Relaxed structures from a DFT study of randomly placed Mo atoms on Si sites in MoSi2 (I4/mmm); 12.2 per 100 lattice sites, or 18% of the Si sites

They can include metastable forms, forms that only their symmetry keeps from distorting, and reference structures, such as a clean host or a free molecule. Many lattices were held, and may come from another functional. Learned potentials proposed many of the starting structures, and made any amorphous part.

A periodic cell (86 Mo and 103 Si atoms), relaxed in PBEsol with the lattice free:
189
Lattice="-11.206 4.7764 4.1021 6.3718 9.4948 8.1841 1.5911 7.9223 -12.2872" pbc="T T T"
Mo 1.343 7.678 -9.671
Mo -4.525 10.995 -9.546
Si -1.684 11.087 -9.469
Si 1.852 11.074 -9.458
Mo -6.36 12.653 -8.208
Mo 0.027 9.439 -8.133
Mo 3.155 9.472 -8.145
Mo -3.227 12.725 -8.099
Mo -0.112 12.798 -8.082
Mo -3.188 9.463 -8.034
Mo -0.038 6.294 -7.865
Mo 3.08 12.747 -7.949
Si -8.034 11.02 -6.852
Si 1.613 7.898 -6.819
Mo -1.45 11.023 -6.801
Si -4.837 11.113 -6.799
Si 1.509 11.127 -6.779
Si -7.921 14.174 -6.837
Si 4.731 14.261 -6.807
Si -1.61 7.927 -6.716
Si 3.167 9.505 -5.486
Si -3.299 6.324 -5.387
Si 0.011 6.318 -5.373
Si -6.501 9.513 -5.426
Si -3.243 9.543 -5.395
Si 0.038 9.455 -5.367
Si -6.442 12.704 -5.424
Si -3.221 12.704 -5.445
Si 3.102 12.712 -5.44
Si -0.076 12.775 -5.411
Mo 4.783 14.284 -4.334
Mo 1.509 14.323 -4.206
Mo -1.705 4.877 -4.143
Mo -4.916 7.876 -4.123
Mo 1.57 7.912 -4.111
Mo -1.6 7.95 -4.074
Mo -4.853 11.09 -4.107
Mo -1.636 11.119 -4.12
Mo 1.57 11.099 -4.145
Mo -4.841 14.272 -4.114
Mo -1.684 14.35 -4.124
Mo -8.004 11.12 -4.037
Si 3.207 9.592 -2.88
Si 6.261 15.659 -2.863
Si -0.017 9.568 -2.755
Si -6.421 12.694 -2.756
Si -3.248 12.701 -2.795
Si 0.015 12.78 -2.829
Si -0.002 15.805 -2.77
Si -6.446 15.865 -2.799
Si -3.257 15.882 -2.792
Si -0.001 6.28 -2.747
Si -3.229 6.407 -2.728
Mo -3.352 9.263 -2.733
Si -9.578 9.489 -2.657
Si -6.418 9.525 -2.704
Mo 3.356 12.827 -2.735
Mo 3.338 15.872 -2.745
Si 3.256 18.717 -2.746
Si -3.246 18.962 -2.7
Si -0.003 18.952 -2.665
Mo -0.208 3.446 -2.585
Si 1.58 7.943 -1.459
Si -1.681 11.072 -1.459
Si 1.637 11.204 -1.484
Si -4.805 11.108 -1.374
Si -4.829 14.29 -1.437
Si -1.654 14.289 -1.404
Mo 1.803 14.267 -1.401
Si -4.799 17.432 -1.387
Si -1.621 17.416 -1.392
Si -4.812 4.727 -1.313
Si 1.683 4.703 -1.344
Si -8.024 7.861 -1.334
Si -1.573 7.945 -1.32
Si -8.013 11.112 -1.344
Si 4.767 11.26 -1.284
Mo 4.872 17.241 -1.298
Si 1.62 17.254 -1.321
Si -1.563 20.591 -1.321
Mo -1.705 4.901 -1.233
Si -4.884 7.871 -1.218
Si 4.733 14.315 -1.134
Mo 3.187 9.532 -0.343
Mo -0.046 12.65 -0.301
Mo -6.433 15.877 -0.197
Mo -3.165 18.996 -0.155
Mo 0.166 3.038 -0.092
Mo -0.006 9.547 -0.055
Mo -6.414 12.694 -0.099
Mo -3.266 12.713 -0.092
Mo -3.244 15.862 -0.123
Mo -6.406 6.316 0.009
Mo 0.005 6.459 -0.028
Mo -9.562 9.504 -0.004
Mo -6.422 9.513 -0.002
Mo -3.222 9.529 -0.021
Mo -0.106 15.879 0.026
Mo 0.022 18.987 0.01
Mo -3.299 3.115 0.081
Mo -3.257 6.407 0.151
Mo 3.141 12.658 0.206
Mo 6.357 12.662 0.238
Mo 3.112 15.858 0.293
Si -1.616 11.203 1.246
Si -4.843 14.394 1.206
Si -1.588 1.634 1.341
Si -8.001 7.906 1.324
Si 1.811 10.806 1.306
Si -8.007 11.12 1.275
Si -4.843 11.122 1.258
Si 1.425 14.249 1.315
Si -1.753 17.471 1.304
Si -7.925 4.723 1.376
Si -4.762 4.837 1.371
Mo 1.566 4.907 1.367
Mo 1.763 7.897 1.369
Si -4.822 7.953 1.387
Si -1.585 7.993 1.372
Mo 4.823 10.884 1.445
Mo -1.352 13.987 1.369
Si 1.497 17.414 1.432
Mo -4.937 17.575 1.393
Mo -1.323 4.449 1.524
Si 4.717 14.199 1.519
Si -6.419 12.743 2.53
Mo 0.292 12.413 2.648
Si -3.345 12.768 2.577
Si -9.529 6.322 2.688
Si -3.16 6.363 2.745
Si -6.39 9.523 2.668
Si -3.256 9.548 2.689
Si 0.094 9.555 2.745
Si -3.223 15.929 2.672
Si -0.153 15.872 2.746
Si -6.389 6.326 2.756
Si -0.013 6.421 2.783
Mo 3.295 9.356 2.767
Si 3.216 12.594 2.813
Mo -3.463 19.01 2.766
Si 3.061 6.34 2.9
Si 6.356 12.613 2.876
Mo -7.967 11.139 3.829
Mo -4.874 14.313 3.772
Mo -1.786 11.191 3.922
Mo -7.937 7.909 4.022
Mo -4.864 11.145 4.034
Mo -1.655 14.292 3.981
Mo -11.112 4.784 4.108
Mo -4.814 7.964 4.078
Mo -1.652 8.042 4.081
Mo 4.833 11.089 4.237
Mo 1.571 14.25 4.226
Mo -1.624 17.444 4.179
Mo 1.496 7.979 4.285
Mo 1.765 11.058 4.279
Si -3.338 12.819 5.136
Si -6.536 12.834 5.163
Si -0.078 12.642 5.311
Si -6.469 9.57 5.363
Si -3.252 9.587 5.417
Si -6.453 6.419 5.472
Si -3.252 6.443 5.474
Si -0.099 6.44 5.489
Si 3.268 9.452 5.504
Mo -0.202 9.895 5.463
Si -3.365 15.724 5.452
Si -0.107 15.751 5.496
Si 3.256 12.714 5.558
Mo -8.266 8.192 6.734
Si 4.89 7.925 6.811
Si -4.883 7.979 6.814
Si -1.666 8.001 6.808
Si 1.499 8.031 6.826
Si 4.887 11.048 6.85
Si -4.855 11.189 6.841
Mo -4.84 14.007 6.787
Mo -1.86 13.972 6.761
Si 1.681 11.042 6.877
Si -1.723 11.268 6.944
Mo 3.314 9.509 8.043
Mo -0.124 9.543 8.119
Mo -6.438 9.568 8.164
Mo -3.257 9.57 8.163
Mo -3.188 15.773 8.247
Mo 0.072 12.613 8.348
Mo -6.389 12.624 8.382
Mo -3.233 12.621 8.425
Si -4.792 14.275 9.57

A periodic cell (86 Mo and 103 Si atoms), relaxed in PBEsol with the lattice free:
189
Lattice="-11.1702 4.7818 4.0624 6.4044 9.557 8.1908 -1.6273 7.9594 -12.2603" pbc="T T T"
Si -1.997 7.899 -9.524
Si -4.89 11.059 -9.535
Si -1.464 11.086 -9.44
Mo -0.109 9.382 -8.261
Mo -6.527 9.568 -8.336
Mo -6.347 12.613 -8.218
Mo -3.181 12.624 -8.172
Mo -3.175 9.616 -8.123
Si -11.289 14.179 -6.911
Si -4.77 14.213 -6.87
Mo -4.934 8.363 -6.814
Si -1.504 11.022 -6.786
Si -7.9 11.118 -6.791
Si -4.86 11.154 -6.758
Si -1.584 8.038 -6.647
Mo -11.178 11.678 -6.55
Mo -9.461 15.649 -5.563
Mo -6.501 15.741 -5.555
Mo 0.58 9.646 -5.497
Si -3.153 12.647 -5.466
Si -0.008 12.656 -5.474
Mo -6.646 12.947 -5.494
Si -3.278 6.433 -5.371
Si -9.317 12.942 -5.432
Si -3.113 9.564 -5.321
Si -9.671 9.655 -5.336
Si -0.083 6.406 -5.203
Si -6.414 9.581 -5.215
Mo 1.598 14.229 -4.276
Mo -4.769 14.166 -4.187
Mo -1.57 14.268 -4.223
Mo -1.555 11.135 -4.053
Mo -11.463 11.173 -4.069
Mo -1.628 4.725 -4.006
Mo -8.012 7.969 -4.012
Mo -4.749 7.976 -4.022
Mo -1.547 7.979 -4.015
Mo -7.91 11.145 -3.999
Mo -4.759 11.143 -4.037
Mo -1.762 17.5 -3.881
Mo 1.625 11.224 -3.842
Mo -8.073 14.323 -3.671
Si 3.073 15.848 -3.002
Si 0.087 15.869 -2.954
Si -9.617 16.093 -2.967
Si -3.415 15.858 -2.899
Si 0.025 3.145 -2.76
Si -6.448 6.365 -2.797
Si -3.107 6.439 -2.791
Si 0.022 6.344 -2.661
Si -6.375 9.54 -2.724
Si -3.159 9.592 -2.701
Si 0.018 9.576 -2.716
Mo -9.82 9.891 -2.708
Si -9.664 12.516 -2.733
Si -6.295 12.755 -2.681
Si -3.12 12.827 -2.717
Si -0.042 12.877 -2.686
Mo -6.224 16.113 -2.666
Si -0.014 18.984 -2.711
Si -6.216 19.088 -2.715
Si 3.16 12.85 -2.625
Si -1.653 4.745 -1.355
Mo -4.647 4.886 -1.435
Si -4.768 7.926 -1.43
Si -8.101 7.966 -1.412
Mo 1.527 14.607 -1.356
Mo -1.619 14.737 -1.414
Mo 1.82 17.276 -1.425
Si 1.615 7.941 -1.299
Si -11.165 7.963 -1.336
Si -1.564 7.969 -1.335
Si -7.948 11.153 -1.305
Si -4.717 11.231 -1.339
Si -1.578 11.214 -1.338
Si 1.585 11.218 -1.267
Mo -4.721 14.508 -1.333
Si -1.74 17.449 -1.254
Si -7.873 17.496 -1.273
Mo -4.567 17.611 -1.303
Mo -4.509 20.743 -1.278
Si -7.882 14.476 -1.181
Mo -6.372 6.285 -0.222
Mo -6.403 9.496 -0.241
Mo -3.303 3.118 -0.125
Mo 0.002 3.063 -0.147
Mo -9.637 6.327 -0.096
Mo -3.155 9.569 -0.054
Mo -0.024 6.332 -0.024
Mo -3.144 6.383 0.018
Mo -9.612 9.578 0.019
Mo -0.013 9.58 -0.023
Mo -6.376 12.751 0.043
Mo -3.149 12.793 0.044
Mo 3.184 9.537 0.059
Mo -0.011 12.794 0.053
Mo 3.178 12.776 0.092
Mo -6.351 19.166 0.071
Mo -9.496 12.701 0.175
Mo -6.406 15.999 0.24
Mo 0.005 16.004 0.248
Mo 3.209 15.899 0.341
Mo -3.212 15.992 0.315
Mo -3.134 19.171 0.34
Si -1.701 1.61 1.234
Si -4.828 4.714 1.224
Si -7.952 4.87 1.212
Si -4.821 8.088 1.215
Si 1.495 7.939 1.304
Si -1.595 7.973 1.308
Si -1.594 11.204 1.316
Mo -1.483 4.341 1.356
Si 1.539 4.773 1.387
Mo -7.901 7.867 1.367
Mo -5.044 10.885 1.394
Si -7.876 11.052 1.37
Si 1.614 11.129 1.375
Si -4.806 14.348 1.424
Si -1.586 14.346 1.415
Si 1.585 14.315 1.427
Si 4.792 14.289 1.516
Si -7.973 14.352 1.465
Si -4.822 17.613 1.493
Si -1.544 17.565 1.558
Si -6.462 3.159 2.634
Si -3.138 6.26 2.637
Mo -6.193 6.441 2.623
Si -9.567 6.179 2.669
Si -0.105 6.308 2.677
Si 3.178 6.34 2.684
Mo 3.287 9.293 2.712
Mo -6.493 9.373 2.748
Si -9.54 9.518 2.713
Si -0.008 9.556 2.651
Si -3.111 9.661 2.666
Si -3.244 12.732 2.712
Si -0.003 12.754 2.743
Si 3.17 12.711 2.775
Si -6.366 12.756 2.782
Si -6.407 15.968 2.816
Si -3.201 15.961 2.849
Si 0.058 15.983 2.825
Si -6.483 19.182 2.754
Mo -1.653 7.966 3.902
Mo -7.747 4.818 4.047
Mo 1.593 4.789 4.03
Mo 1.525 7.91 3.983
Mo -4.592 8.055 4.023
Mo 1.578 11.09 4.03
Mo -1.558 11.185 4.042
Mo -8.214 7.866 4.142
Mo -8.012 11.144 4.134
Mo 4.766 11.123 4.067
Mo -4.732 11.191 4.079
Mo -1.609 14.329 4.074
Mo 1.592 14.303 4.129
Mo -4.797 14.361 4.092
Mo -4.825 17.54 4.149
Si -6.247 6.52 5.148
Si -0.172 9.514 5.237
Si -6.308 12.672 5.347
Si -0.02 6.317 5.381
Si 3.133 6.393 5.433
Si -6.393 9.468 5.396
Si 3.205 9.463 5.359
Si -3.181 9.591 5.385
Si 3.155 12.631 5.399
Si 0.028 12.747 5.408
Si -3.175 12.763 5.387
Si -3.218 15.945 5.438
Si -6.415 15.951 5.438
Mo -1.724 7.946 6.749
Si 4.802 7.894 6.73
Mo 1.311 8.192 6.697
Si 1.495 11.019 6.737
Si -4.78 11.149 6.734
Si 4.772 11.102 6.687
Si -1.591 11.177 6.736
Si -1.6 14.309 6.734
Si -4.815 14.349 6.762
Mo 3.166 9.586 8.01
Mo -3.185 9.656 7.966
Mo -3.202 12.788 8.01
Mo 6.202 9.548 8.066
Mo -6.373 9.626 8.081
Mo 0.019 12.652 8.07
Mo -6.319 12.667 8.167
Si -1.742 11.251 9.354
Si -4.74 14.232 9.485

A periodic cell (86 Mo and 103 Si atoms), relaxed in PBEsol with the lattice free:
189
Lattice="-4.7681 -4.7665 12.2324 -9.4806 9.5899 0.0451 -6.3409 -9.648 -8.1944" pbc="T T T"
Mo -6.364 -9.647 -8.111
Mo -12.668 -3.214 -8.048
Si -7.889 -7.973 -6.763
Si -11.079 -4.835 -6.775
Si -14.26 -1.626 -6.738
Mo -6.039 -6.236 -5.479
Si -9.479 -3.251 -5.463
Si -12.666 -0.081 -5.482
Si -9.537 -6.488 -5.447
Si -12.673 -3.224 -5.393
Si -15.829 -0.028 -5.375
Mo -11.074 1.436 -4.345
Mo -11.064 -1.663 -4.158
Mo -7.869 -1.699 -4.199
Mo -7.939 -11.209 -4.066
Mo -7.887 -8.022 -4.104
Mo -7.924 -4.864 -4.114
Mo -11.084 -4.806 -4.098
Mo -14.233 1.559 -4.089
Mo -11.097 -8.016 -4.017
Mo -14.265 -4.859 -4.036
Mo -14.229 -1.634 -4.046
Mo -4.698 -4.757 -3.923
Si -9.58 2.977 -2.918
Si -12.66 -6.386 -2.756
Si -6.32 -6.437 -2.768
Si -9.503 -3.212 -2.817
Si -6.358 -3.213 -2.775
Si -12.574 -0.005 -2.783
Si -6.424 0 -2.822
Mo -9.416 0.117 -2.795
Si -9.462 -9.6 -2.725
Si -9.536 -6.465 -2.748
Si -15.86 -3.253 -2.72
Si -12.653 -3.221 -2.744
Si -15.797 -0.036 -2.721
Mo -12.321 3.001 -2.669
Si -3.206 -3.2 -2.589
Si -7.94 -4.861 -1.472
Si -7.908 -8.023 -1.415
Si -11.09 -4.851 -1.418
Si -4.681 -4.885 -1.38
Si -14.233 -1.653 -1.367
Si -8.002 -1.646 -1.427
Si -4.77 -1.6 -1.375
Si -11.027 -1.545 -1.409
Mo -8.008 1.724 -1.418
Mo -11.349 -8.225 -1.349
Si -14.29 -4.87 -1.341
Si -17.427 -1.672 -1.35
Mo -10.976 1.526 -1.323
Si -14.154 1.604 -1.347
Si -4.848 1.659 -1.302
Mo -8.182 4.663 -1.348
Si -1.579 -1.633 -1.185
Si -11.01 4.763 -1.151
Mo -9.544 -3.242 -0.208
Mo -6.351 -3.229 -0.238
Mo -6.402 -0.028 -0.22
Mo -9.511 -6.447 -0.115
Mo -6.359 -6.425 -0.112
Mo -15.813 -0.051 -0.064
Mo -9.521 -12.806 -0.02
Mo -9.506 -9.621 -0.03
Mo -12.679 -6.427 0.016
Mo -15.83 -3.262 -0.034
Mo -12.656 -3.276 -0.046
Mo -3.177 -3.148 0.016
Mo -12.647 -0.111 -0.002
Mo -15.817 -6.416 0.118
Mo -9.461 -0.052 0.106
Mo -3.23 0.067 0.052
Mo -3.234 3.204 0.072
Mo -12.677 3.257 0.108
Mo -6.364 3.269 0.095
Mo -12.712 -9.66 0.192
Mo -9.507 3.176 0.269
Mo -9.515 6.437 0.25
Si -7.89 -4.629 1.098
Si -7.923 -8.07 1.217
Si -4.831 -4.722 1.242
Si -14.24 -4.811 1.349
Si -11.02 -4.801 1.272
Si -10.991 -1.753 1.328
Si -17.386 -1.666 1.305
Si -14.225 -1.681 1.276
Si -11.106 1.539 1.337
Si -14.254 1.552 1.257
Si -11.077 -11.251 1.389
Si -14.291 -8.006 1.432
Si -10.999 -7.946 1.374
Si -17.374 -4.804 1.415
Mo -7.942 -1.659 1.368
Mo -4.935 -1.57 1.377
Si -1.661 -1.539 1.433
Si -7.832 1.514 1.383
Si -7.911 4.845 1.437
Mo -5.089 1.352 1.484
Si -11.108 4.864 1.478
Si -9.51 -9.629 2.639
Si -6.406 -6.336 2.571
Mo -9.147 -6.144 2.616
Si -15.805 -0.07 2.602
Si -12.631 -0.087 2.609
Si -15.889 -6.483 2.741
Si -12.637 -6.427 2.724
Si -12.592 -3.264 2.704
Mo -9.301 -3.288 2.741
Si -15.784 -3.241 2.688
Mo -6.357 -3.162 2.713
Si -12.708 3.244 2.68
Si -12.684 -9.607 2.771
Si -19 -3.247 2.753
Si -3.256 -3.096 2.766
Si -9.439 -0.1 2.834
Si -3.219 0.014 2.824
Si -9.496 3.221 2.779
Si -6.313 3.29 2.814
Si -9.511 6.438 2.846
Si -6.373 -0.219 2.939
Mo -14.229 1.539 3.778
Mo -11.124 1.584 3.831
Mo -7.896 -8.052 3.895
Mo -4.801 -4.776 3.888
Mo -17.374 -1.654 3.898
Mo -14.186 -1.641 3.932
Mo -11.093 -11.202 4.048
Mo -11.06 -8.022 4.012
Mo -14.213 -4.857 4.024
Mo -14.236 -8.02 4.106
Mo -11.014 -4.87 4.098
Mo -17.397 -4.81 4.107
Mo -11.048 -1.66 4.068
Mo -7.887 1.6 4.081
Mo -11.092 4.831 4.091
Mo -7.931 -1.601 4.339
Mo -4.693 -1.583 4.278
Mo -7.773 -4.83 4.41
Si -9.377 -9.575 5.218
Si -6.152 -6.665 5.202
Si -15.75 0.095 5.234
Si -15.828 -3.191 5.315
Si -12.692 -3.182 5.349
Si -12.648 0.119 5.326
Si -12.697 -9.642 5.394
Si -12.614 -6.454 5.382
Si -9.461 -6.518 5.395
Si -15.822 -6.411 5.408
Si -18.916 -3.171 5.423
Si -6.406 -0.047 5.442
Si -9.563 3.107 5.402
Mo -12.819 3.246 5.427
Si -3.292 -3.368 5.545
Si -9.453 -3.245 5.503
Si -6.255 -3.078 5.492
Mo -9.754 0.312 5.551
Si -14.181 -4.854 6.688
Mo -5.158 -4.935 6.724
Mo -14.424 -1.435 6.653
Mo -17.326 -1.32 6.709
Si -11.018 -8.076 6.798
Mo -7.745 -8.099 6.775
Si -11.03 -4.849 6.76
Si -11.013 -1.622 6.767
Mo -14.293 1.601 6.85
Si -4.727 -1.553 6.884
Si -8.008 -1.52 6.915
Si -7.909 1.598 6.943
Mo -11.268 1.839 6.861
Si -11.105 4.744 6.896
Si -7.871 -4.859 6.969
Mo -12.61 -3.216 7.902
Mo -12.737 -0.128 8.008
Mo -9.491 -6.397 8.201
Mo -9.489 -3.214 8.211
Mo -6.398 -3.027 8.283
Mo -9.483 0.018 8.27
Mo -12.73 3.409 8.377
Mo -6.388 -6.442 8.463
Mo -15.773 0.156 8.485
Si -11.143 -1.531 9.476
Si -7.958 -4.729 9.622
Mo -4.932 -4.711 9.568
Si -8.004 -1.582 9.639
Si -14.112 1.713 9.618
Mo -11.435 1.344 9.664
Si -6.41 -3.103 11.018
Si -9.542 0.084 11
Si -12.642 3.285 11.045
